Relaxed crystal structures

NiWO4 (P2/c), relaxed in PBE:
{"group": "P2/c", "cell": {"a": 4.608, "b": 5.709, "c": 4.946, "beta": 90.02}, "sites": [["Ni", "2e", 0, 0.1548, 0.25], ["W", "2f", 0.5, 0.6785, 0.25], ["O", "4g", 0.2399, 0.1226, 0.595], ["O", "4g", 0.2793, 0.3905, 0.0696]]}

Zn3NiO4 (Pm-3m), relaxed in PBE:
{"group": "Pm-3m", "cell": {"a": 4.296}, "sites": [["Ni", "1a", 0, 0, 0], ["Zn", "3c", 0, 0.5, 0.5], ["O", "3d", 0.5, 0, 0], ["O", "1b", 0.5, 0.5, 0.5]]}

NiMnO2 (R-3m), relaxed in PBE:
{"group": "R-3m", "cell": {"a": 3.07, "c": 14.566}, "sites": [["Ni", "3a", 0, 0, 0], ["Mn", "3b", 0, 0, 0.5], ["O", "6c", 0, 0, 0.2507]]}
